Relaxed surfaces of CaHf4N6 (Cmcm)

Miller indices refer to the conventional cell with roughly a = 3.2 Å, b = 10.5 Å, c = 16.8 Å. A slab's termination, or an adsorbate's site, needn't be the most stable one. Unless it was free, the lattice is the bulk crystal's, which may come from another functional.

A (130) slab (10 Ca, 40 Hf and 60 N atoms), relaxed in r2SCAN:
110
Lattice="7.1237 0 0 0 16.5447 0 0 0 27.0756" pbc="T T F"
Ca 3.909 4.136 7.522
N 6.359 4.136 7.471
N 1.982 2.462 7.888
N 1.982 5.81 7.888
Hf 7.054 2.369 8.109
Hf 7.054 5.903 8.109
N 4.981 1.27 8.48
N 4.981 7.003 8.48
Hf 2.851 0.836 8.66
Hf 2.851 7.436 8.66
N 0.747 8.339 8.961
N 0.747 16.478 8.961
Hf 5.763 8.917 9.19
Hf 5.763 15.901 9.19
N 3.604 9.524 9.378
N 3.604 15.293 9.378
Hf 1.529 10.464 9.616
Hf 1.529 14.353 9.616
N 2.223 12.409 9.743
N 4.262 4.136 9.839
N 6.567 10.772 9.794
Ca 4.636 12.409 9.845
N 6.567 14.045 9.794
Ca 1.93 4.136 9.9
N 7.032 2.593 10.188
N 7.032 5.679 10.188
Hf 4.934 2.361 10.427
Hf 4.934 5.911 10.427
N 2.835 1.346 10.719
N 2.835 6.926 10.719
Hf 0.737 0.865 10.932
Hf 0.737 7.407 10.932
N 5.752 0.004 11.187
N 5.752 8.268 11.187
Hf 3.647 9.09 11.437
Hf 3.647 15.727 11.437
N 1.533 9.67 11.626
N 1.533 15.147 11.626
Hf 6.528 10.63 11.882
Hf 6.528 14.187 11.882
N 4.458 10.845 12.148
N 4.458 13.972 12.148
N 2.159 4.136 12.263
Ca 6.929 4.136 12.297
Ca 2.449 12.409 12.32
N 0.116 12.409 12.439
N 4.909 2.551 12.565
N 4.909 5.721 12.565
Hf 2.83 2.347 12.82
Hf 2.83 5.926 12.82
N 0.723 1.304 13.075
N 0.723 6.968 13.075
Hf 5.73 0.815 13.292
Hf 5.73 7.457 13.292
N 3.621 0 13.538
N 3.621 8.272 13.538
Hf 1.512 9.088 13.783
Hf 1.512 15.729 13.783
N 6.519 9.576 14.001
N 6.519 15.241 14.001
Hf 4.412 10.619 14.255
Hf 4.412 14.198 14.255
N 2.333 10.823 14.511
N 2.333 13.994 14.511
N 0.002 4.136 14.637
Ca 4.792 4.136 14.756
Ca 0.312 12.409 14.779
N 5.083 12.409 14.812
N 2.784 2.573 14.928
N 2.784 5.699 14.928
Hf 0.714 2.358 15.194
Hf 0.714 5.915 15.194
N 5.708 1.398 15.45
N 5.708 6.874 15.45
Hf 3.594 0.817 15.638
Hf 3.594 7.455 15.638
N 1.49 8.277 15.889
N 1.49 16.54 15.889
Hf 6.504 9.138 16.144
Hf 6.504 15.679 16.144
N 4.406 9.618 16.357
N 4.406 15.199 16.357
Hf 2.308 10.634 16.649
Hf 2.308 14.184 16.649
N 0.21 10.865 16.888
N 0.21 13.952 16.888
Ca 2.605 4.136 17.23
N 2.979 12.409 17.237
Ca 5.311 12.409 17.176
N 0.674 2.5 17.281
N 5.018 4.136 17.333
N 0.674 5.773 17.281
Hf 5.712 2.192 17.459
Hf 5.712 6.081 17.459
N 3.637 1.252 17.698
N 3.637 7.021 17.698
Hf 1.479 0.644 17.886
Hf 1.479 7.628 17.886
N 6.494 0.066 18.114
N 6.494 8.206 18.114
Hf 4.39 9.108 18.415
Hf 4.39 15.709 18.415
N 2.261 9.542 18.595
N 2.261 15.275 18.595
Hf 0.188 10.642 18.967
Hf 0.188 14.176 18.967
N 5.259 10.735 19.188
N 5.259 14.082 19.188
N 0.882 12.409 19.605
Ca 3.332 12.409 19.554
